Relaxed structures: amorphous SiO2/HfO2 with an oxide layer of 75% Mo and 25% Ra

Each slab has the added oxide between SiO2 below and HfO2 above. Learned potentials melted, quenched and relaxed it. DFT then relaxed only its middle, for up to 12 steps.

A slab (Hf24Mo6O116Ra2Si24), relaxed in r2SCAN:
172
Lattice="10.5 0 0 0 10.5 0 0 0 31" pbc="T T F"
O 6.931 1.698 5.379
O 6.355 4.455 5.609
O 7.755 9.486 5.603
O 8.863 3.273 5.728
O 6.727 7.056 5.878
Si 7.271 3.165 6.023
O 9.401 7.14 5.966
Si 6.895 0.259 6.181
O 0.881 2.665 6.216
O 5.298 10.439 6.183
O 4.234 6.1 6.293
Si 8.002 7.991 6.265
Si 5.842 5.8 6.424
O 1.516 6.285 6.432
O 3.029 1.208 6.801
O 3.01 3.944 6.824
Si 10.006 3.238 6.865
Si 2.876 5.554 7.017
Si 10.464 6.344 6.972
Si 2.219 2.569 7.135
O 10.113 4.796 7.311
Si 4.367 0.51 7.387
O 7.133 3.147 7.636
O 7.339 0.576 7.74
O 8.03 8.326 7.85
O 6.109 5.636 8.011
O 9.803 2.257 8.184
O 5.075 1.674 8.289
O 4.183 9.731 8.349
O 10.271 7.116 8.396
Si 6.678 1.872 8.507
O 2.779 5.827 8.617
O 1.797 2.549 8.715
Si 8.895 7.682 9.055
Si 0.325 2.337 9.41
Si 6.328 6.108 9.544
O 5.015 7.063 9.632
O 7.851 6.637 9.707
Si 3.426 6.747 9.772
O 2.662 8.185 9.769
Si 3.576 9.525 9.891
O 7.172 2.181 10.018
O 9.432 8.662 10.179
O 0.432 0.985 10.281
O 10.28 3.492 10.435
O 2.882 0.374 10.461
O 6.24 5.123 10.834
O 3.271 5.877 11.12
O 4.543 9.073 11.132
O 8.565 0.331 11.193
Si 1.675 1.036 11.327
Si 7.357 1.387 11.425
Si 8.645 9.264 11.419
O 5.989 0.569 11.583
O 7.136 8.678 11.586
O 1.763 2.65 11.772
Si 0.46 3.674 11.906
O 0.865 5.244 12.029
Si 5.805 9.535 11.975
O 5.484 3.179 12.336
Si 6.269 4.63 12.37
Si 2.349 5.768 12.415
O 1.421 0.339 12.743
O 9.514 8.801 12.716
O 7.8 2.009 12.831
O 7.764 4.517 13.034
O 2.284 7.267 13.036
O 10.049 3.295 13.2
O 2.888 4.615 13.42
O 4.111 1.581 13.515
O 5.321 5.213 13.541
O 5.734 9.412 13.605
Si 8.473 3.19 13.733
Mo 4.319 3.457 13.856
O 3.307 9.593 14.221
Si 2.557 8.183 14.323
Hf 2.354 0.986 14.418
Mo 9.78 8.448 14.482
O 9.203 6.904 14.838
O 1.079 8.471 14.986
O 2.574 2.823 15.172
Mo 5.201 10.196 15.21
O 8.269 2.905 15.349
O 6.52 0.903 15.392
O 5.079 3.303 15.425
O 3.475 7.381 15.397
O 8.811 9.485 15.388
O 1.358 5.516 15.591
O 0.841 0.562 15.742
O 3.86 0.679 16.035
O 5.665 8.996 16.325
Mo 2.635 6.17 16.541
O 6.881 6.342 16.515
Ra 9.559 5.142 16.857
Hf 7.391 2.093 17.007
Hf 3.622 2.747 16.957
O 3.675 4.817 16.98
O 9.142 0.924 17.433
Mo 0.406 0.622 17.483
O 5.44 2.153 17.655
O 1.804 1.911 17.777
Mo 6.457 7.379 17.817
O 0.728 9.515 17.944
O 1.9 6.783 17.955
O 4.742 7.365 18.103
O 8.06 3.557 18.162
O 7.76 8.633 18.18
O 3.585 3.406 19.032
O 7.23 1.338 19.298
O 0.161 3.694 19.305
O 7.205 6.466 19.28
O 10.211 6.492 19.349
O 0.18 1.167 19.538
Hf 5.238 2.338 19.709
O 3.564 1.065 19.787
Hf 8.834 7.723 19.77
Hf 1.881 2.585 19.882
Hf 8.994 2.71 19.872
Ra 3.577 6.02 20.262
O 5.972 4.008 20.413
O 5.582 9.467 20.716
O 8.992 9.494 20.742
O 1.999 9.405 20.93
Hf 7.183 0.137 21.069
O 1.833 4.126 21.09
O 8.811 4.229 21.084
Hf 0.239 5.356 21.058
Hf 7.031 5.475 21.186
Hf 3.794 10.257 21.205
Hf 0.36 10.428 21.196
O 5.485 1.383 21.548
O 8.825 1.444 21.543
O 8.73 6.793 21.535
O 1.716 1.435 21.605
O 1.507 6.742 21.609
O 5.593 6.713 21.644
O 0.1 0.238 23.223
O 3.602 0.244 23.226
O 7.104 0.244 23.225
O 0.105 5.488 23.221
O 3.596 5.492 23.224
O 7.102 5.495 23.221
O 0.101 2.764 23.418
O 3.602 2.769 23.414
O 7.101 2.77 23.412
O 0.103 8.015 23.414
O 3.602 8.019 23.415
O 7.101 8.021 23.413
Hf 1.852 1.65 23.706
Hf 5.351 1.653 23.707
Hf 8.851 1.651 23.708
Hf 1.851 6.899 23.707
Hf 5.35 6.904 23.704
Hf 8.851 6.902 23.702
Hf 0.102 4.236 24.806
Hf 3.601 4.237 24.805
Hf 7.102 4.237 24.803
Hf 0.102 9.484 24.806
Hf 3.602 9.486 24.807
Hf 7.103 9.487 24.806
O 1.849 0.276 25.178
O 5.352 0.278 25.177
O 8.852 0.278 25.182
O 1.853 3.085 25.232
O 5.352 3.087 25.232
O 8.849 3.088 25.232
O 1.849 5.526 25.182
O 5.35 5.528 25.174
O 8.851 5.529 25.174
O 1.852 8.335 25.234
O 5.353 8.336 25.233
O 8.851 8.336 25.229

A slab (Hf24Mo6O116Ra2Si24), relaxed in r2SCAN:
172
Lattice="10.5 0 0 0 10.5 0 0 0 31" pbc="T T F"
O 0.493 5.216 5.334
O 2.573 7.153 5.522
O 10.473 7.84 5.777
O 10.097 2.412 5.937
Si 1.056 6.641 5.959
O 5.292 7.533 6.041
O 3.752 9.564 6.074
O 7.954 8.522 6.187
Si 0.107 3.94 6.326
O 7.368 5.939 6.402
Si 3.743 7.962 6.374
O 5.491 1.182 6.54
Si 6.806 7.455 6.657
Si 9.496 8.738 6.729
O 10.063 10.273 6.664
O 2.925 1.389 6.813
Si 4.159 0.345 6.966
Si 9.605 1.288 7.046
O 1.523 3.655 7.03
O 8.011 1.134 7.074
O 6.892 3.44 7.194
O 9.396 4.462 7.263
Si 7.82 4.749 7.427
Si 6.64 1.864 7.471
O 1.114 6.364 7.551
Si 2.595 2.684 7.703
O 3.295 7.754 7.938
O 3.906 3.559 8.023
O 6.683 7.696 8.269
O 9.544 8.254 8.29
O 10.08 1.79 8.54
O 5.128 5.672 8.491
O 4.412 10.347 8.502
Si 2.109 6.927 8.683
O 7.615 5.301 8.945
O 6.284 1.548 9.037
O 2.072 2.208 9.14
Si 4.027 4.717 9.143
Si 6.416 6.373 9.153
O 2.694 5.611 9.415
O 1.237 7.849 9.711
Si 10.188 8.383 9.741
Si 5.18 0.558 9.775
Si 10.317 1.04 10.036
O 10.047 9.957 10.043
O 3.982 1.263 10.64
O 4.517 4.313 10.643
O 6.101 6.843 10.616
Si 2.518 1.969 10.681
O 9.295 7.47 10.751
O 5.981 10.092 10.796
O 9.155 1.812 10.913
O 1.141 1.15 11.003
O 9.424 4.834 11.316
O 2.57 3.253 11.648
Si 9.099 6.333 11.871
Si 3.757 4.416 12.121
Mo 9.208 3.18 12.152
Si 6.108 6.739 12.203
Si 6.255 9.822 12.402
O 2.587 5.557 12.605
O 7.637 6.269 12.582
O 5.068 5.618 12.734
O 7.892 9.902 12.685
O 5.903 8.232 12.758
O 7.727 3.21 13.006
O 10.14 6.583 13.078
O 10.479 9.264 13.221
O 10.453 2.997 13.266
O 5.438 0.23 13.38
O 4.11 3.494 13.521
O 3.364 8.161 13.662
Si 9.018 9.809 13.833
Mo 2.639 6.683 14.072
Si 10.306 7.855 14.061
O 2.583 1.062 14.611
O 9.155 0.608 14.743
O 8.922 8.387 14.765
Mo 3.162 2.64 14.878
O 1.08 7.335 14.935
Ra 6.422 4.454 15.085
O 3.613 5.944 15.248
Ra 4.784 9.857 15.58
O 6.851 1.314 15.748
O 8.801 3.252 15.783
O 2.04 3.639 15.802
O 6.149 7.01 16.143
O 4.35 2.525 16.205
Mo 8.488 1.641 16.265
O 10.101 0.873 17.168
O 4.844 5.042 17.523
O 3.9 7.73 17.508
Hf 3.243 3.855 17.712
Mo 5.38 6.911 17.699
O 7.827 1.938 18.012
O 1.561 9.626 17.997
Si 0.868 0.597 18.057
O 1.971 1.818 18.178
O 2.166 5.313 18.327
O 7.628 5.604 18.319
O 6.354 8.412 18.425
O 3.623 3.237 19.598
O 5.561 6.332 19.71
O 8.451 0.075 19.825
O 0.531 0.495 19.752
O 8.627 3.771 19.81
O 5.926 0.401 19.909
Hf 7.414 1.947 19.913
O 0.431 7.25 19.907
Hf 1.708 8.973 19.897
O 6.203 3.744 19.966
Mo 7.411 5.291 19.972
Hf 7.117 9.123 20.106
O 0.985 3.74 20.194
Hf 1.818 5.703 20.211
Hf 2.077 1.972 20.324
O 7.905 7.193 20.297
O 3.032 7.55 20.383
O 3.023 10.443 20.452
Hf 9.761 0.205 21.438
Hf 4.721 3.675 21.382
Hf 9.909 3.685 21.441
Hf 4.674 6.928 21.407
Hf 4.688 0.392 21.468
O 8.718 1.964 21.536
O 3.414 5.285 21.462
O 8.67 5.378 21.549
Hf 9.624 7.245 21.487
O 5.623 8.889 21.664
O 3.479 2.06 21.791
O 8.596 9.025 21.767
O 0.706 9.079 21.767
O 0.719 1.873 21.932
O 5.996 1.995 21.899
O 5.987 5.405 21.945
O 0.615 5.563 21.936
O 4.785 0.21 23.562
O 10.036 0.207 23.558
O 4.786 3.714 23.564
O 10.037 3.708 23.554
O 4.785 7.21 23.564
O 10.034 7.207 23.555
O 7.315 0.206 23.748
O 7.316 3.706 23.749
O 2.065 0.206 23.761
O 2.067 3.705 23.758
O 2.066 7.208 23.759
O 7.312 7.204 23.756
Hf 0.953 1.956 24.043
Hf 6.201 1.956 24.039
Hf 0.953 5.456 24.04
Hf 6.198 5.454 24.047
Hf 0.952 8.955 24.043
Hf 6.2 8.956 24.042
Hf 3.54 0.206 25.149
Hf 8.786 0.204 25.14
Hf 8.789 3.704 25.139
Hf 8.789 7.203 25.141
Hf 3.538 3.706 25.15
Hf 3.538 7.206 25.151
O 4.836 1.959 25.516
O 10.084 1.959 25.514
O 4.835 5.457 25.526
O 10.084 5.454 25.511
O 4.837 8.959 25.52
O 10.085 8.952 25.514
O 2.393 1.956 25.575
O 7.642 1.954 25.563
O 2.392 5.457 25.57
O 7.643 5.452 25.569
O 2.394 8.957 25.574
O 7.644 8.957 25.563

A slab (Hf24Mo6O116Ra2Si24), relaxed in r2SCAN:
172
Lattice="10.5 0 0 0 10.5 0 0 0 31" pbc="T T F"
O 1.396 0.926 5.437
O 4.021 1.155 5.479
O 2.792 8.955 5.484
O 6.609 2.054 5.633
O 0.823 3.657 5.743
Si 2.76 0.124 5.898
O 9.337 1.757 5.885
O 4.261 6.503 5.934
O 4.731 3.863 6.008
Si 0.438 2.083 6.128
Si 5.057 2.26 6.165
O 1.676 6.366 6.332
Si 2.963 7.455 6.315
O 9.622 5.495 6.544
Si 7.914 2.068 6.638
Si 0.707 5.04 6.681
Si 5.08 5.308 6.733
O 6.716 5.609 6.745
O 8.079 3.522 7.342
Si 8.201 5.135 7.314
O 2.84 0.066 7.517
O 0.707 1.94 7.71
O 7.493 1.018 7.829
O 5.08 1.998 7.778
O 3.342 8.028 7.792
O 5.368 9.921 8.092
O 1.086 4.467 8.194
O 4.499 5.243 8.262
Si 3.788 9.513 8.285
Si 6.01 0.874 8.507
O 8.447 5.785 8.771
Si 0.792 3.009 8.912
O 9.942 3.294 9.781
Si 4.567 4.854 9.848
O 3.572 9.734 9.844
O 1.75 2.164 9.907
O 5.968 1.132 10.083
O 5.753 3.784 10.233
Si 8.969 6.406 10.155
O 3.186 4.209 10.418
O 9.547 7.953 10.432
O 10.472 5.821 10.543
O 1.768 8.034 10.519
O 4.704 6.196 10.805
Si 6.321 2.44 10.972
Si 2.642 9.292 11.048
O 7.914 2.517 11.068
Si 0.442 7.31 11.087
O 7.75 6.198 11.216
Si 9.44 2.959 11.289
Si 1.539 1.585 11.406
O 1.685 10.493 11.514
O 0.055 1.957 11.889
Si 2.956 3.923 12.02
O 3.688 8.999 12.245
O 8.73 0.286 12.309
O 2.658 2.365 12.297
O 9.349 4.097 12.438
Si 4.558 6.07 12.435
O 5.722 2.114 12.454
O 1.76 4.842 12.58
O 4.318 4.485 12.747
Si 7.449 6.839 12.682
O 0.71 7.236 12.685
O 7.849 8.369 12.738
O 5.873 6.714 13.074
O 3.327 6.815 13.238
Si 1.739 6.219 13.482
Mo 7.95 10.045 13.598
Si 8.588 4.451 13.804
O 8.281 6.038 13.799
O 5.908 9.546 13.84
O 7.158 3.705 13.923
Si 6.264 2.36 13.969
Mo 4.243 9.031 14.029
O 7.191 1.124 14.484
O 3.429 10.412 14.511
O 9.063 9.723 14.863
O 1.468 6.075 14.993
O 5.08 2.503 15.096
O 9.447 4.168 15.135
O 4.386 8.095 15.674
O 4.798 4.764 16.763
O 1.866 10.243 16.789
Mo 4.918 3.066 16.887
Mo 9.105 4.924 16.855
O 7.449 5.134 17.122
O 9.908 6.42 17.103
O 4.895 10.365 17.177
Ra 2.099 5.387 17.309
Ra 7.926 10.497 17.341
Mo 4.692 8.695 17.475
O 3.408 2.648 17.693
O 6.334 2.553 17.83
O 9.95 3.776 17.946
O 6.31 8.069 17.86
O 3.13 7.964 18.048
O 10.287 1.206 18.075
O 10.231 8.966 18.12
Mo 0.94 10.329 18.194
O 1.938 0.908 19.462
O 8.174 1.38 19.679
O 1.3 6.565 19.713
O 4.781 9.109 19.671
O 4.861 1.318 19.81
Hf 9.872 2.684 19.773
O 1.364 3.619 19.805
O 4.783 3.846 19.791
O 8.196 3.863 19.848
O 4.784 6.61 19.829
O 8.322 6.661 19.755
O 8.192 9.159 19.811
O 1.375 9.106 19.858
Hf 10.019 7.811 20.031
Hf 3.171 2.501 20.068
Hf 6.51 2.551 20.122
Hf 6.565 7.735 20.101
Hf 3.058 7.719 20.172
O 10.209 1.059 21.116
Hf 1.28 5.101 21.277
Hf 4.798 5.177 21.319
Hf 8.324 5.231 21.315
Hf 4.852 10.436 21.3
Hf 8.35 10.496 21.274
Hf 1.426 10.486 21.366
O 10.085 6.31 21.509
O 3.097 1.122 21.646
O 6.594 1.063 21.591
O 3.001 6.264 21.583
O 6.571 6.303 21.554
O 3.075 3.766 21.743
O 10.033 3.764 21.662
O 6.483 9.009 21.73
O 10.04 9.039 21.709
O 6.503 3.782 21.77
O 3.109 9.037 21.755
O 1.307 4.919 23.419
O 4.811 4.917 23.42
O 8.305 4.918 23.42
O 1.303 10.168 23.419
O 4.813 10.168 23.421
O 8.303 10.168 23.422
O 1.307 2.388 23.608
O 4.809 2.387 23.61
O 8.311 2.388 23.612
O 1.303 7.639 23.622
O 4.807 7.638 23.619
O 8.301 7.637 23.621
Hf 3.059 3.502 23.897
Hf 6.559 3.505 23.897
Hf 10.059 3.503 23.898
Hf 3.055 8.75 23.903
Hf 6.555 8.755 23.909
Hf 10.052 8.751 23.905
Hf 1.305 0.915 25.002
Hf 4.807 0.916 25.004
Hf 8.307 0.917 25.006
Hf 1.304 6.162 25.009
Hf 4.805 6.163 25.008
Hf 8.302 6.162 25.009
O 3.056 2.058 25.422
O 6.558 2.062 25.423
O 10.06 2.06 25.428
O 3.055 4.863 25.375
O 6.556 4.865 25.379
O 10.056 4.865 25.377
O 3.055 7.306 25.431
O 6.552 7.309 25.437
O 10.051 7.306 25.433
O 3.055 10.116 25.375
O 6.556 10.12 25.385
O 10.052 10.117 25.378

A slab (Hf24Mo6O116Ra2Si24), relaxed in r2SCAN:
172
Lattice="10.5 0 0 0 10.5 0 0 0 31" pbc="T T F"
O 1.267 0.123 5.463
O 2.345 2.781 5.635
O 0.49 7.967 5.568
O 6.557 0.323 5.658
O 9.202 10.196 5.704
O 3.813 0.568 5.775
O 9.549 5.747 5.956
Si 0.176 9.542 6.035
Si 2.338 1.19 6.093
O 1.743 5.409 6.12
O 5.148 8.707 6.064
O 7.135 4.186 6.281
O 4.388 4.452 6.348
Si 5.132 10.328 6.32
Si 0.481 6.482 6.354
O 7.004 6.656 6.377
Si 2.765 4.144 6.49
Si 7.849 10.387 6.588
Si 8.097 5.47 6.657
Si 6.256 7.944 6.995
Si 5.749 4.013 7.172
O 7.51 8.94 7.259
O 0.181 9.492 7.65
O 1.971 1.234 7.676
O 5.652 2.505 7.726
O 7.8 0.941 7.85
O 5.297 0.058 7.946
O 0.517 6.892 7.927
O 2.685 3.723 8.061
O 8.501 5.274 8.232
O 5.387 7.601 8.326
Si 6.307 1.23 8.497
O 5.978 4.854 8.562
Si 0.326 8.301 8.718
Si 2.272 2.344 8.806
Si 7.354 5.153 9.364
O 9.534 8.249 9.732
O 1.626 8.444 9.667
O 3.476 1.727 9.752
O 1.051 2.613 9.863
Si 5.525 7.292 9.897
O 6.513 1.626 10.077
O 6.948 6.51 10.161
O 7.825 3.937 10.289
O 4.238 6.451 10.391
O 2.705 4.365 10.599
O 5.518 8.673 10.742
O 1.87 0.121 11.048
Si 7.162 2.721 11.116
Si 3.153 1.089 11.231
Si 1.644 3.313 11.217
Si 1.729 9.035 11.177
Si 9.578 7.885 11.317
Si 3.317 5.614 11.398
O 9.834 6.296 11.517
O 4.431 0.283 11.823
O 3.085 8.544 11.89
O 8.372 2.039 11.995
O 1.944 6.297 11.952
O 0.349 8.677 11.964
Si 4.573 9.161 11.984
O 2.533 2.297 12.124
O 0.512 4.056 12.103
O 6.147 3.443 12.17
O 8.228 8.219 12.154
Si 0.523 5.659 12.399
O 4.16 5.069 12.647
O 6.491 6.085 13.02
Si 5.645 4.678 13.133
O 5.223 8.479 13.303
Mo 7.023 7.876 13.533
Mo 8.908 2.57 13.739
O 8.549 4.196 14.012
O 0.33 5.984 13.975
O 3.047 0.125 14.194
O 7.19 9.694 14.167
O 10.497 2.274 14.278
O 5.537 4.098 14.651
O 3.094 6.447 14.807
O 7.858 1.588 14.884
O 7.696 7.33 14.954
Mo 1.499 6.58 15.333
Si 7.893 0.001 15.376
O 9.414 10.009 15.534
O 2.922 3.438 15.573
Mo 3.525 0.147 15.813
O 1.291 8.297 15.802
O 4.838 1.504 15.975
O 4.233 9.112 16.126
Mo 4.487 3.754 16.194
O 1.304 5.601 16.743
O 7.135 0.036 16.8
O 1.958 0.328 16.788
O 4.368 5.311 16.884
Hf 0.189 9.636 16.95
O 6.503 3.39 17.22
O 7 6.154 17.279
Ra 0.871 2.952 17.428
Hf 6.043 1.367 17.745
O 8.986 4.247 17.814
O 4.21 2.937 17.997
O 10.008 0.6 18.132
O 10.006 8.188 18.093
Mo 7.376 4.764 18.162
Ra 4.383 7.589 18.444
O 4.675 0.193 18.453
O 7.323 1.58 19.421
O 5.934 4.606 19.703
O 2.914 5.399 19.652
O 8.173 5.891 19.695
O 7.752 9.067 19.732
O 2.574 9.303 19.724
Hf 9.025 0.338 19.82
O 2.433 2.197 19.788
Hf 3.971 3.739 19.834
Hf 9.305 7.641 19.827
Hf 3.658 0.462 20.161
O 0.513 7.055 20.683
O 10.149 9.379 20.708
O 10.072 1.617 20.817
O 4.908 2.208 20.815
O 5.671 7.215 20.95
O 0.431 4.154 21.131
O 5.151 10.159 21.179
Hf 1.769 5.598 21.3
Hf 6.936 5.705 21.287
Hf 1.509 8.899 21.338
Hf 6.776 2.036 21.369
Hf 1.222 2.394 21.427
Hf 6.627 8.936 21.41
O 2.371 0.348 21.84
O 7.814 0.329 21.82
O 7.625 3.782 21.818
O 2.946 3.865 21.84
O 8.122 7.332 21.852
O 2.72 7.364 21.93
O 1.51 2.082 23.505
O 6.757 2.087 23.51
O 1.502 5.586 23.508
O 6.754 5.581 23.495
O 1.504 9.076 23.51
O 6.757 9.077 23.503
O 4.035 2.08 23.704
O 9.283 2.084 23.698
O 4.028 5.581 23.697
O 9.281 5.584 23.707
O 4.031 9.079 23.698
O 9.282 9.085 23.711
Hf 2.919 0.33 23.989
Hf 8.17 0.334 23.994
Hf 2.918 3.831 23.988
Hf 8.167 3.834 23.988
Hf 2.913 7.331 23.992
Hf 8.169 7.333 23.989
Hf 0.254 2.083 25.087
Hf 5.503 2.081 25.093
Hf 0.252 5.583 25.096
Hf 5.504 5.58 25.08
Hf 0.255 9.082 25.097
Hf 5.503 9.078 25.086
O 1.548 0.333 25.46
O 4.356 0.329 25.517
O 6.796 0.33 25.461
O 9.607 0.339 25.522
O 1.547 3.834 25.46
O 4.356 3.832 25.514
O 6.797 3.838 25.461
O 9.605 3.831 25.517
O 1.546 7.333 25.47
O 4.356 7.331 25.513
O 6.796 7.327 25.456
O 9.604 7.334 25.522

A slab (Hf24Mo6O116Ra2Si24), relaxed in r2SCAN:
172
Lattice="10.5 0 0 0 10.5 0 0 0 31" pbc="T T F"
O 7.506 3.908 5.225
O 5.923 6.235 5.415
O 10.264 2.8 5.502
Si 8.931 3.667 6.011
Si 6.281 4.722 5.986
O 3.517 6.931 6.043
O 1.143 0.468 6.132
O 2.437 2.69 6.139
O 4.933 3.802 6.058
O 5.306 8.948 6.056
O 9.44 5.187 6.321
Si 5.055 7.336 6.28
O 4.754 1.205 6.35
Si 0.943 2.064 6.418
O 1.452 8.335 6.538
Si 3.985 2.627 6.687
O 1.377 5.684 6.863
Si 2.263 7.018 7.047
Si 4.836 10.209 7.015
Si 1.723 9.815 7.117
O 8.547 2.899 7.394
O 3.308 9.922 7.442
O 6.855 5.044 7.475
Si 10.419 5.594 7.542
O 5.298 7.05 7.867
O 0.447 2.175 7.987
O 3.798 2.827 8.291
O 10.167 6.987 8.319
O 5.816 10.239 8.321
Si 6.586 6.3 8.46
O 7.691 7.498 8.525
O 1.031 9.946 8.539
Si 9.658 3 8.572
O 2.628 7.058 8.627
O 10.247 4.505 8.724
Si 9.062 7.54 9.377
O 5.953 2.161 9.608
Si 5.747 0.512 9.735
Si 4.311 2.364 9.74
O 6.493 5.596 9.909
O 9.572 8.973 9.874
O 8.971 2.595 9.954
Si 0.601 9.51 10.021
O 4.141 0.755 10.126
Si 2.644 7.169 10.234
O 1.574 8.333 10.607
O 8.775 6.67 10.719
O 3.603 3.32 10.803
O 2.224 5.685 10.796
O 6.74 10.289 10.784
O 4.099 7.466 10.949
O 0.541 0.27 11.034
Si 7.465 5.843 11.2
Si 8.57 2.939 11.496
Si 3.026 4.553 11.651
O 8.083 4.454 11.764
O 7.342 2.014 11.986
Si 7.345 0.407 12.178
O 6.474 6.689 12.179
O 9.881 2.392 12.307
Si 4.851 6.789 12.257
Si 10.288 0.808 12.371
O 4.282 5.271 12.366
O 8.875 10.463 12.512
O 2.014 3.968 12.788
O 6.24 0.041 13.313
O 0.821 0.661 13.6
O 4.437 7.567 13.617
O 2.184 8.927 13.733
O 3.54 0.674 13.976
O 5.263 2.773 14.242
Si 2.086 10.447 14.299
Mo 1.457 4.677 14.434
O 2.216 6.391 14.442
Mo 5.27 1.123 14.513
Si 3.077 7.806 14.485
O 10.247 4.714 14.585
O 8.086 6.789 14.585
O 7.512 1.49 14.926
O 2.064 3.76 15.73
O 7.447 4.201 15.723
O 1.962 10.441 15.885
O 3.343 8.177 16.018
Mo 8.058 5.973 16.095
O 5.292 0.871 16.252
O 9.759 2.383 16.33
Mo 8.074 2.488 16.251
O 9.685 6.582 16.844
O 6.802 6.788 17.033
Mo 2.838 9.639 17.431
O 7.315 1.741 17.721
O 3.433 0.705 18.012
O 8.504 4.7 18.126
Ra 4.193 5.995 18.068
O 4.135 8.742 18.288
O 1.403 9.148 18.285
Hf 5.36 1.47 18.435
O 0.93 4.706 18.357
Mo 9.995 5.651 18.526
O 4.615 3.23 18.55
Ra 7.831 8.818 19.164
O 10.193 7.225 19.425
O 5.632 10.409 19.885
O 5.775 7.445 20.031
O 6.305 2.261 20.184
O 2.713 7.541 20.204
O 9.898 10.047 20.234
O 9.692 2.43 20.271
O 2.804 4.859 20.31
O 9.67 4.921 20.342
O 2.649 2.371 20.35
O 6.194 4.788 20.361
O 2.668 10.084 20.431
Hf 1.021 8.888 20.508
Hf 4.341 8.778 20.582
Hf 0.978 3.456 20.692
Hf 4.429 3.539 20.661
Hf 7.928 3.52 20.677
O 8.001 7.279 21.534
Hf 6.174 6.296 21.722
Hf 6.224 0.846 21.802
Hf 9.642 0.849 21.767
Hf 2.696 6.221 21.806
Hf 2.686 0.972 21.865
Hf 9.618 6.268 21.907
O 0.817 7.363 21.889
O 4.498 2.067 22.038
O 0.898 2.058 22.101
O 7.918 2.127 22.077
O 4.403 7.373 22.126
O 0.966 4.79 22.236
O 7.869 10.136 22.191
O 4.43 4.848 22.273
O 7.983 4.805 22.275
O 0.933 10.043 22.284
O 4.526 10.037 22.266
O 2.685 0.714 23.938
O 6.186 0.718 23.938
O 9.686 0.713 23.939
O 2.684 5.961 23.922
O 6.181 5.965 23.921
O 9.688 5.962 23.925
O 2.685 3.432 24.123
O 6.186 3.436 24.125
O 9.689 3.432 24.121
O 2.684 8.687 24.129
O 6.186 8.69 24.133
O 9.684 8.686 24.129
Hf 0.937 4.548 24.404
Hf 4.435 4.548 24.404
Hf 7.938 4.548 24.402
Hf 0.935 9.8 24.421
Hf 4.435 9.8 24.42
Hf 7.936 9.802 24.422
Hf 2.685 1.964 25.52
Hf 6.187 1.966 25.52
Hf 9.687 1.966 25.52
Hf 2.684 7.207 25.511
Hf 6.184 7.208 25.511
Hf 9.684 7.21 25.512
O 0.938 0.667 25.897
O 4.436 0.666 25.896
O 7.936 0.668 25.897
O 0.935 3.111 25.939
O 4.434 3.109 25.936
O 7.939 3.111 25.935
O 0.938 5.912 25.881
O 4.433 5.911 25.879
O 7.933 5.913 25.875
O 0.933 8.354 25.942
O 4.433 8.352 25.941
O 7.936 8.354 25.944
